Relaxed structures from a DFT study of a vacancy of B in BAs (F-43m)

They can include metastable forms and reference structures, such as a clean host or a free molecule. Learned potentials proposed many of the starting structures, and made any amorphous part.

A periodic cell (As128B127, charge -1), relaxed in r2SCAN:
255
Lattice="-9.5691 9.5691 9.5691 9.5691 -9.5691 9.5691 9.5691 9.5691 -9.5691" pbc="T T T"
B 9.575 7.177 -7.177
B 7.181 9.566 -7.177
As 8.378 5.983 -5.978
As 5.983 8.372 -5.98
B 4.785 4.787 -4.786
B 9.577 4.79 -4.778
B 7.18 7.177 -4.782
B 7.178 11.956 -4.788
As 8.376 3.592 -3.588
As 13.161 3.595 -3.574
As 5.981 5.982 -3.589
As 10.772 5.984 -3.574
As 3.588 8.372 -3.589
As 8.377 8.373 -3.583
As 5.981 10.764 -3.591
B 9.571 2.394 -2.392
B 14.357 2.396 -2.38
B 2.393 4.784 -2.392
B 7.177 4.786 -2.392
B 11.971 4.794 -2.369
B 4.784 7.177 -2.392
B 9.573 7.18 -2.38
B 2.392 9.568 -2.392
B 7.175 9.57 -2.392
B 4.781 11.965 -2.404
As 13.157 1.195 -1.194
As 1.199 3.586 -1.197
As 5.98 3.584 -1.202
As 10.766 3.589 -1.189
As 3.589 5.98 -1.196
As 8.371 5.98 -1.194
As 1.198 8.374 -1.194
As 5.98 8.374 -1.196
As 3.588 10.769 -1.201
B 14.354 -0.002 0.001
B 2.398 2.385 -0.006
B 7.173 2.387 -0.004
B 11.96 2.386 0.004
B 0.005 4.778 0.005
B 4.785 4.781 -0.002
B 9.563 4.783 0.004
B 2.394 7.176 0.001
B 7.174 7.178 0.001
B 0.006 9.571 0.003
B 4.784 9.572 -0.002
B 2.396 11.967 -0.004
B 0.005 14.358 -0.005
As 13.155 -1.197 1.196
As 1.209 1.183 1.194
As 5.978 1.19 1.192
As 10.758 1.19 1.196
As 15.551 1.193 1.198
As -1.173 3.565 1.2
As 3.59 3.583 1.194
As 8.367 3.581 1.196
As 13.149 3.582 1.203
As 1.2 5.979 1.198
As 5.979 5.979 1.196
As 10.758 5.972 1.203
As -1.189 8.382 1.202
As 3.589 8.375 1.196
As 8.369 8.375 1.198
As 1.202 10.773 1.195
As 5.978 10.771 1.194
As -1.189 13.164 1.195
As 3.591 13.164 1.192
As 1.202 15.553 1.192
As -1.191 17.94 1.194
B 4.784 -2.392 2.392
B 9.563 -2.392 2.392
B 14.353 -2.392 2.392
B 2.401 -0.008 2.391
B 7.168 -0.009 2.393
B 11.957 -0.003 2.393
B 0.019 2.374 2.39
B 4.784 2.387 2.392
B 9.55 2.373 2.395
B 14.353 2.387 2.392
B -2.359 4.751 2.378
B 2.396 4.78 2.392
B 7.173 4.78 2.393
B 11.927 4.751 2.407
B 0.005 7.177 2.392
B 4.784 7.177 2.392
B 9.564 7.177 2.392
B -2.359 9.603 2.405
B 2.396 9.574 2.393
B 7.173 9.574 2.392
B 0.018 11.98 2.395
B 4.784 11.967 2.392
B -2.388 14.358 2.393
B 2.401 14.363 2.393
As 13.154 5.978 3.475
As 3.592 -3.584 3.594
As 8.367 -3.586 3.592
As 13.155 -3.587 3.589
As 1.202 -1.199 3.593
As 5.976 -1.2 3.594
As 10.759 -1.198 3.591
As -1.189 1.191 3.589
As 3.591 1.19 3.593
As 8.36 1.183 3.591
As 13.155 1.193 3.587
As -3.58 3.582 3.582
As 1.202 3.581 3.589
As 5.978 3.583 3.591
As 10.741 3.565 3.585
As -1.19 5.972 3.582
As 3.589 5.979 3.589
As 8.369 5.979 3.587
As 1.2 8.375 3.587
As 5.979 8.375 3.589
As -1.173 10.789 3.584
As 3.59 10.771 3.591
As -3.587 13.162 3.587
As 1.209 13.171 3.591
B -2.408 7.19 4.733
B 4.785 -4.78 4.795
B 9.564 -4.781 4.789
B 2.396 -2.391 4.795
B 7.172 -2.393 4.795
B 11.958 -2.392 4.786
B 0.005 -0.003 4.789
B 4.783 -0.005 4.795
B 9.561 -0.006 4.791
B 14.353 -0.002 4.783
B 2.395 2.388 4.789
B 7.171 2.385 4.791
B 11.954 2.387 4.78
B 0.006 4.783 4.781
B 4.784 4.782 4.787
B 9.563 4.777 4.78
B 2.394 7.178 4.784
B 7.174 7.176 4.783
B 0.005 9.576 4.78
B 4.785 9.573 4.787
B 9.563 9.571 4.781
B -2.386 11.967 4.78
B 2.397 11.969 4.791
As -3.599 5.99 5.936
As 8.369 -5.977 5.99
As 13.157 -5.979 5.978
As 5.978 -3.586 5.999
As 10.761 -3.588 5.986
As 3.59 -1.198 5.999
As 8.366 -1.2 5.995
As 1.199 1.193 5.99
As 5.977 1.19 5.995
As 10.762 1.193 5.981
As -1.197 3.589 5.974
As 3.588 3.585 5.986
As 8.369 3.586 5.981
As 13.157 3.595 5.955
As 1.197 5.98 5.978
As 5.98 5.98 5.98
As 10.771 5.981 5.955
As -1.204 8.373 5.954
As 3.589 8.374 5.981
As 8.371 8.374 5.978
As -3.589 10.758 5.954
As 1.199 10.768 5.981
As 5.98 10.77 5.986
B 7.174 -4.782 7.196
B 4.784 -2.392 7.203
B 9.566 -2.395 7.188
B 2.394 -0.002 7.196
B 7.167 -0.009 7.2
B -0.002 2.394 7.176
B 4.781 2.389 7.189
B 9.567 2.391 7.177
B -2.402 4.794 7.153
B 2.392 4.786 7.177
B 7.175 4.785 7.177
B 11.963 4.787 7.158
B -4.785 7.177 7.15
B -0.004 7.18 7.165
B 4.784 7.177 7.177
B 9.572 7.174 7.165
B -2.395 9.567 7.158
B 2.393 9.57 7.177
B 7.177 9.568 7.177
B -4.782 11.958 7.165
As 5.98 -5.974 8.4
As 3.598 -3.579 8.418
As 8.367 -3.588 8.399
As 1.203 -1.196 8.4
As 5.971 -1.205 8.417
As -1.2 1.199 8.373
As 3.588 1.19 8.399
As 8.372 1.196 8.379
As -3.592 3.595 8.359
As 1.193 3.592 8.373
As 5.981 3.59 8.375
As 10.768 3.592 8.364
As -5.979 5.983 8.355
As -1.203 5.984 8.359
As 3.588 5.982 8.373
As 8.376 5.981 8.368
As -3.591 8.371 8.355
As 1.192 8.373 8.367
As 5.981 8.372 8.373
As -5.977 10.759 8.359
As -1.2 10.762 8.364
B 7.184 -7.182 9.574
B 4.798 -4.769 9.621
B 2.407 -2.379 9.621
B 7.163 -2.406 9.619
B -0.005 0.007 9.574
B 4.771 -0.014 9.619
B -2.398 2.4 9.563
B 2.385 2.398 9.574
B 7.178 2.399 9.572
B -4.786 4.789 9.559
B -0.008 4.79 9.563
B 4.783 4.787 9.57
B -7.173 7.176 9.559
B -2.397 7.178 9.559
B 2.389 7.177 9.567
B 7.179 7.177 9.567
B -9.562 9.564 9.563
B -4.784 9.565 9.559
B -0.005 9.566 9.565
As 1.172 1.22 10.769
As 5.989 1.204 10.771
As -1.209 3.601 10.763
As 3.586 3.592 10.767
As -3.593 5.985 10.76
As 1.19 5.983 10.763
As 5.983 5.982 10.765
As -5.977 8.369 10.76
As -1.203 8.37 10.761
As 5.985 -3.59 10.88
As 3.587 -1.192 10.881
B 2.358 0.034 11.948
B -0.019 2.411 11.959
B 4.784 2.398 11.961
B -2.401 4.793 11.961
B 2.387 4.788 11.961
As 5.983 -1.193 13.041
As 1.189 -1.187 13.151
As -1.202 1.204 13.158
As 3.579 1.204 13.151
As -3.591 3.595 13.162
As 1.188 3.595 13.158
B 4.77 -4.771 14.303
B 2.405 -2.406 14.304
B 4.797 -0.015 14.302
B -2.396 2.397 14.358
B 2.39 2.399 14.35
As 3.597 -1.206 15.506
As 1.196 1.196 15.543
B 2.401 -0.009 16.723
B 0.002 2.391 16.745
As 1.202 -1.2 17.928
As -1.194 1.193 17.942

A periodic cell (As128B127, charge -1), relaxed in HSE06:
255
Lattice="-9.5425 9.5425 9.5425 9.5425 -9.5425 9.5425 9.5425 9.5425 -9.5425" pbc="T T T"
B 9.548 7.157 -7.157
B 7.161 9.538 -7.157
As 8.355 5.966 -5.961
As 5.966 8.348 -5.964
B 4.771 4.774 -4.773
B 9.55 4.777 -4.764
B 7.16 7.157 -4.769
B 7.158 11.921 -4.774
As 8.352 3.582 -3.578
As 13.124 3.586 -3.563
As 5.964 5.965 -3.579
As 10.742 5.968 -3.563
As 3.577 8.349 -3.579
As 8.354 8.349 -3.572
As 5.964 10.733 -3.581
B 9.544 2.387 -2.385
B 14.316 2.39 -2.372
B 2.386 4.771 -2.385
B 7.156 4.772 -2.386
B 11.937 4.781 -2.361
B 4.771 7.157 -2.386
B 9.547 7.16 -2.372
B 2.385 9.541 -2.386
B 7.155 9.543 -2.385
B 4.767 11.933 -2.399
As 13.12 1.191 -1.19
As 1.196 3.576 -1.193
As 5.963 3.573 -1.2
As 10.735 3.579 -1.186
As 3.579 5.963 -1.193
As 8.347 5.963 -1.19
As 1.194 8.35 -1.191
As 5.963 8.35 -1.193
As 3.578 10.74 -1.199
B 14.314 -0.003 0.001
B 2.391 2.377 -0.007
B 7.152 2.38 -0.005
B 11.925 2.378 0.003
B 0.005 4.764 0.005
B 4.771 4.767 -0.003
B 9.535 4.769 0.003
B 2.388 7.156 0.001
B 7.154 7.157 0.001
B 0.007 9.545 0.002
B 4.77 9.546 -0.003
B 2.389 11.934 -0.005
B 0.005 14.318 -0.005
As 13.118 -1.194 1.192
As 1.206 1.179 1.19
As 5.961 1.186 1.188
As 10.727 1.186 1.192
As 15.508 1.188 1.194
As -1.169 3.554 1.196
As 3.58 3.572 1.19
As 8.343 3.57 1.192
As 13.111 3.57 1.199
As 1.197 5.962 1.194
As 5.962 5.961 1.192
As 10.726 5.954 1.199
As -1.185 8.359 1.199
As 3.579 8.352 1.192
As 8.345 8.352 1.194
As 1.199 10.743 1.192
As 5.961 10.741 1.19
As -1.185 13.128 1.192
As 3.581 13.127 1.188
As 1.199 15.509 1.188
As -1.187 17.89 1.19
B 4.771 -2.386 2.386
B 9.536 -2.386 2.386
B 14.313 -2.386 2.386
B 2.394 -0.009 2.385
B 7.147 -0.009 2.386
B 11.922 -0.004 2.386
B 0.019 2.366 2.384
B 4.771 2.379 2.386
B 9.522 2.366 2.387
B 14.313 2.379 2.386
B -2.349 4.734 2.377
B 11.89 4.734 2.395
B 2.389 4.766 2.385
B 7.152 4.766 2.386
B 0.006 7.157 2.386
B 4.771 7.157 2.386
B 9.536 7.157 2.386
B 2.389 9.548 2.386
B 7.152 9.548 2.385
B -2.349 9.58 2.394
B 0.019 11.948 2.387
B 4.771 11.934 2.386
B -2.381 14.318 2.386
B 2.394 14.323 2.386
As 13.117 5.961 3.452
As 3.582 -3.574 3.584
As 8.343 -3.576 3.583
As 13.118 -3.577 3.579
As 1.199 -1.196 3.583
As 5.959 -1.197 3.584
As 10.729 -1.195 3.581
As -1.185 1.186 3.579
As 3.581 1.186 3.583
As 8.336 1.179 3.581
As 13.118 1.188 3.577
As -3.569 3.57 3.572
As 1.199 3.57 3.579
As 5.961 3.572 3.581
As 10.71 3.554 3.575
As -1.185 5.954 3.572
As 3.579 5.961 3.579
As 8.345 5.962 3.577
As 1.197 8.352 3.577
As 5.962 8.352 3.579
As 3.58 10.741 3.581
As -1.169 10.76 3.575
As -3.577 13.125 3.577
As 1.205 13.134 3.581
B -2.402 7.168 4.716
B 4.772 -4.766 4.782
B 9.536 -4.767 4.776
B 2.39 -2.384 4.782
B 7.151 -2.387 4.782
B 11.924 -2.386 4.774
B 0.005 -0.004 4.776
B 4.769 -0.005 4.782
B 9.534 -0.006 4.778
B 14.313 -0.003 4.77
B 2.389 2.38 4.776
B 7.151 2.377 4.778
B 11.92 2.38 4.766
B 0.007 4.769 4.769
B 4.77 4.767 4.774
B 9.536 4.764 4.766
B 2.388 7.157 4.77
B 7.154 7.156 4.77
B 0.005 9.55 4.766
B 4.771 9.546 4.774
B 9.534 9.545 4.769
B -2.379 11.934 4.766
B 2.391 11.936 4.778
As 13.121 3.587 5.935
As -3.589 5.974 5.917
As 10.743 5.964 5.935
As -1.202 8.349 5.934
As -3.579 10.727 5.935
As 8.345 -5.96 5.974
As 13.12 -5.962 5.962
As 5.961 -3.576 5.983
As 10.73 -3.578 5.971
As 3.58 -1.195 5.983
As 8.342 -1.196 5.979
As 1.196 1.189 5.974
As 5.96 1.186 5.979
As 10.732 1.189 5.964
As -1.194 3.579 5.957
As 3.578 3.574 5.971
As 8.346 3.576 5.964
As 1.194 5.963 5.962
As 5.963 5.964 5.964
As 3.579 8.35 5.964
As 8.347 8.35 5.962
As 1.196 10.738 5.964
As 5.963 10.74 5.971
B -2.396 4.781 7.132
B 11.93 4.774 7.136
B -4.772 7.157 7.129
B -0.005 7.16 7.143
B 9.546 7.154 7.143
B -2.389 9.54 7.136
B -4.769 11.923 7.143
B 7.154 -4.769 7.177
B 4.771 -2.386 7.185
B 9.537 -2.389 7.17
B 2.387 -0.002 7.177
B 7.147 -0.01 7.182
B -0.002 2.387 7.157
B 4.767 2.381 7.17
B 9.54 2.384 7.157
B 2.385 4.772 7.157
B 7.155 4.771 7.156
B 4.771 7.157 7.157
B 2.386 9.543 7.156
B 7.156 9.541 7.157
As -1.197 1.196 8.349
As -3.583 3.586 8.334
As 1.189 3.582 8.349
As 10.739 3.582 8.34
As -5.962 5.966 8.33
As -1.201 5.968 8.334
As 3.577 5.965 8.35
As 8.354 5.965 8.343
As -3.582 8.347 8.33
As 1.187 8.349 8.343
As 5.964 8.349 8.35
As -5.961 10.728 8.334
As -1.197 10.731 8.34
As 5.963 -5.956 8.379
As 3.588 -3.569 8.396
As 8.341 -3.578 8.379
As 1.201 -1.193 8.379
As 5.954 -1.203 8.396
As 3.578 1.184 8.379
As 8.349 1.193 8.356
As 5.964 3.581 8.352
B 7.164 -7.162 9.548
B -0.006 0.007 9.548
B -2.392 2.394 9.536
B 2.378 2.391 9.548
B 7.158 2.393 9.545
B -4.773 4.776 9.532
B -0.009 4.777 9.536
B 4.77 4.774 9.544
B -7.153 7.156 9.532
B -2.391 7.158 9.532
B 2.381 7.157 9.54
B 7.16 7.156 9.54
B -9.535 9.537 9.536
B -4.771 9.538 9.532
B -0.006 9.539 9.537
B 4.783 -4.756 9.597
B 2.401 -2.374 9.598
B 7.141 -2.397 9.597
B 4.759 -0.015 9.597
As 1.168 1.217 10.739
As 5.973 1.202 10.741
As -1.207 3.592 10.732
As 3.576 3.583 10.737
As -3.583 5.968 10.73
As 1.186 5.966 10.733
As 5.966 5.965 10.735
As -5.96 8.345 10.73
As -1.2 8.347 10.731
As 5.967 -3.581 10.863
As 3.576 -1.19 10.863
B 2.347 0.038 11.919
B -0.02 2.405 11.926
B 4.771 2.392 11.928
B -2.395 4.78 11.927
B 2.38 4.775 11.927
As 5.966 -1.19 12.993
As 1.184 -1.183 13.115
As -1.2 1.201 13.122
As 3.568 1.202 13.115
As -3.582 3.585 13.125
As 1.184 3.585 13.122
B 4.759 -4.756 14.259
B 2.4 -2.398 14.259
B 4.782 -0.015 14.259
B -2.39 2.391 14.319
B 2.383 2.393 14.311
As 3.587 -1.203 15.46
As 1.192 1.193 15.5
B 2.395 -0.01 16.675
B 0.001 2.384 16.699
As 1.199 -1.196 17.877
As -1.191 1.189 17.892

A periodic cell (As128B127, charge -1, net moment 2 μB), relaxed in HSE06:
255
Lattice="-9.5425 9.5425 9.5425 9.5425 -9.5425 9.5425 9.5425 9.5425 -9.5425" pbc="T T T"
As 8.347 5.966 -5.968
As 8.348 10.728 -5.968
B 9.542 4.776 -4.774
B 7.152 7.157 -4.775
B 9.543 9.537 -4.774
B 7.155 11.916 -4.772
As 8.349 3.585 -3.579
As 13.125 3.585 -3.58
As 5.96 5.966 -3.58
As 10.737 5.966 -3.58
As 8.347 8.348 -3.58
As 5.959 10.728 -3.58
As 3.583 13.12 -3.577
B 4.766 2.397 -2.388
B 9.542 2.396 -2.385
B 14.318 2.397 -2.383
B 7.154 4.776 -2.386
B 11.93 4.776 -2.385
B 4.766 7.157 -2.385
B 9.542 7.157 -2.385
B 7.154 9.537 -2.385
B 4.766 11.917 -2.383
B 2.389 14.313 -2.384
As 3.583 1.194 -1.194
As 8.346 1.209 -1.189
As 13.121 1.207 -1.195
As 17.89 1.193 -1.193
As 1.192 3.578 -1.191
As 5.959 3.585 -1.191
As 10.736 3.585 -1.192
As 3.573 5.966 -1.19
As 8.347 5.966 -1.191
As 1.19 8.349 -1.19
As 5.96 8.347 -1.19
As 3.573 10.729 -1.191
As 8.349 10.728 -1.192
As 1.194 13.121 -1.193
As 5.963 13.107 -1.195
B 9.551 0.023 -0.004
B 14.305 0.004 -0.005
B 2.387 2.384 0
B 7.155 2.398 0.001
B 11.929 2.394 0.002
B 0.001 4.771 0.004
B 4.766 4.774 0.003
B 9.543 4.776 0.003
B 2.381 7.156 0.005
B 7.152 7.156 0.005
B -0.001 9.543 0.004
B 4.766 9.538 0.005
B 9.542 9.537 0.003
B 2.385 11.926 0.002
B 7.155 11.919 0.002
As 1.194 1.186 1.188
As 5.967 1.194 1.189
As 10.732 1.207 1.194
As 15.502 1.192 1.191
As -1.192 3.577 1.198
As 3.576 3.579 1.197
As 8.348 3.585 1.197
As 13.123 3.583 1.195
As 1.19 5.964 1.202
As 5.956 5.965 1.201
As 10.737 5.966 1.197
As -1.191 8.35 1.202
As 3.572 8.348 1.201
As 8.347 8.347 1.197
As 1.191 10.736 1.198
As 5.961 10.73 1.195
As 3.582 13.121 1.191
As 1.195 15.508 1.188
B 2.39 -0.005 2.381
B 7.164 -0.004 2.375
B 11.923 0.004 2.378
B 16.696 -0.003 2.381
B 0.002 2.374 2.381
B 4.772 2.383 2.385
B 9.545 2.397 2.391
B 14.314 2.387 2.387
B -2.379 4.775 2.397
B 2.38 4.767 2.394
B 7.154 4.774 2.39
B 11.932 4.776 2.391
B 0 7.157 2.398
B 4.759 7.153 2.398
B 9.542 7.157 2.39
B -2.381 9.546 2.394
B 2.378 9.538 2.397
B 7.152 9.538 2.391
B -0.003 11.939 2.381
B 4.77 11.926 2.387
B 2.388 14.317 2.381
B 0 16.699 2.382
As 1.195 -1.195 3.575
As 5.97 -1.195 3.57
As 10.732 -1.193 3.57
As 15.499 -1.194 3.571
As 3.58 1.188 3.576
As 8.351 1.194 3.574
As 13.118 1.192 3.575
As -3.575 3.577 3.582
As 1.19 3.564 3.578
As 5.96 3.579 3.581
As 10.736 3.584 3.584
As -1.183 5.963 3.6
As 3.556 5.963 3.601
As 8.347 5.966 3.583
As 5.955 8.348 3.585
As -3.557 8.35 3.601
As 1.182 8.351 3.6
As -1.191 10.749 3.578
As 3.574 10.736 3.582
As 8.348 10.729 3.584
As 1.194 13.128 3.574
B 4.775 -4.768 4.769
B 14.308 -4.767 4.767
B 2.39 -2.386 4.767
B 7.161 -2.386 4.767
B 11.924 -2.385 4.767
B 4.776 -0.005 4.767
B 9.543 0 4.768
B 14.309 -0.003 4.769
B 2.387 2.376 4.77
B 7.157 2.384 4.77
B 11.929 2.387 4.772
B 0.009 4.748 4.776
B -4.761 4.775 4.779
B 4.762 4.767 4.777
B 9.543 4.775 4.776
B 2.345 7.144 4.812
B -2.346 7.169 4.812
B 7.152 7.156 4.776
B -4.763 9.546 4.777
B 4.76 9.538 4.779
B 9.542 9.539 4.776
B -0.01 9.565 4.776
B -2.388 11.937 4.77
B 2.386 11.94 4.77
B 7.155 11.926 4.772
As 8.349 -5.964 5.963
As 13.116 -5.958 5.963
As 5.968 -3.577 5.962
As 10.732 -3.578 5.962
As 3.582 -1.195 5.962
As 8.352 -1.194 5.962
As 13.116 -1.195 5.962
As 1.193 1.186 5.964
As 5.969 1.186 5.963
As 10.735 1.193 5.963
As -1.197 3.562 5.961
As 3.579 3.564 5.967
As 8.348 3.578 5.964
As 1.134 5.932 6.023
As -3.557 5.963 5.975
As 5.955 5.964 5.967
As 10.738 5.965 5.967
As -5.956 8.35 5.967
As 8.347 8.349 5.967
As -1.135 8.381 6.023
As 3.556 8.351 5.975
As -3.579 10.749 5.967
As 5.959 10.736 5.966
As 1.196 10.752 5.961
B 2.381 4.748 7.148
B -2.382 9.565 7.148
B 9.542 -7.157 7.157
B 7.161 -4.768 7.158
B 11.923 -4.768 7.157
B 4.775 -2.386 7.157
B 9.542 -2.386 7.157
B 2.388 -0.005 7.157
B 7.161 -0.004 7.157
B 11.923 -0.004 7.158
B 0 2.375 7.157
B 4.776 2.374 7.155
B 9.542 2.385 7.157
B -2.382 4.748 7.166
B 7.153 4.771 7.156
B -4.759 7.157 7.157
B 4.758 7.157 7.157
B 9.542 7.157 7.157
B -7.153 9.543 7.156
B 7.153 9.543 7.158
B 2.381 9.565 7.166
As 5.959 3.577 8.348
As -1.135 5.932 8.291
As -5.956 5.964 8.347
As 3.556 5.963 8.339
As 8.347 5.965 8.347
As -8.347 8.349 8.347
As 5.955 8.35 8.347
As -3.557 8.351 8.339
As 1.134 8.381 8.291
As 5.969 -5.958 8.351
As 3.582 -3.576 8.352
As 8.352 -3.578 8.353
As 1.194 -1.195 8.352
As 5.968 -1.195 8.352
As 3.582 1.185 8.351
As 8.349 1.193 8.351
As 1.196 3.562 8.353
B 7.157 -7.155 9.544
B 4.776 -4.767 9.547
B 2.39 -2.385 9.547
B 7.161 -2.385 9.548
B 4.775 -0.003 9.545
B 2.386 2.373 9.544
B 7.155 2.387 9.542
B -0.01 4.748 9.538
B -4.763 4.767 9.538
B 4.76 4.775 9.535
B 9.542 4.775 9.538
B -2.346 7.144 9.502
B -7.152 7.156 9.539
B 2.345 7.169 9.502
B 7.152 7.157 9.539
B -4.761 9.538 9.535
B 9.543 9.539 9.538
As 5.97 -3.577 10.744
As 3.586 -1.194 10.743
As 1.194 1.186 10.74
As 5.966 1.192 10.739
As -1.191 3.564 10.736
As 3.574 3.577 10.732
As 8.348 3.584 10.731
As -3.557 5.963 10.713
As 1.182 5.963 10.714
As 5.955 5.966 10.729
As -5.956 8.348 10.729
As 8.347 8.348 10.731
As -1.183 8.351 10.714
As 3.556 8.35 10.713
B 4.783 -2.382 11.94
B 2.388 -0.003 11.933
B -0.003 2.374 11.934
B 4.77 2.388 11.927
B -2.381 4.767 11.92
B 2.378 4.775 11.918
B 7.152 4.776 11.923
B -4.76 7.153 11.917
B 0 7.157 11.916
B 4.759 7.16 11.917
As 3.586 -3.577 13.127
As 1.195 -1.195 13.126
As 3.582 1.192 13.123
As -3.577 3.579 13.117
As 1.191 3.577 13.116
As 5.961 3.583 13.119
As -5.957 5.965 13.114
As -1.191 5.964 13.113
As 3.572 5.966 13.113
B 2.39 -2.385 14.318
B 2.385 2.387 14.312
B -0.001 4.771 14.31
As 1.194 1.193 15.507
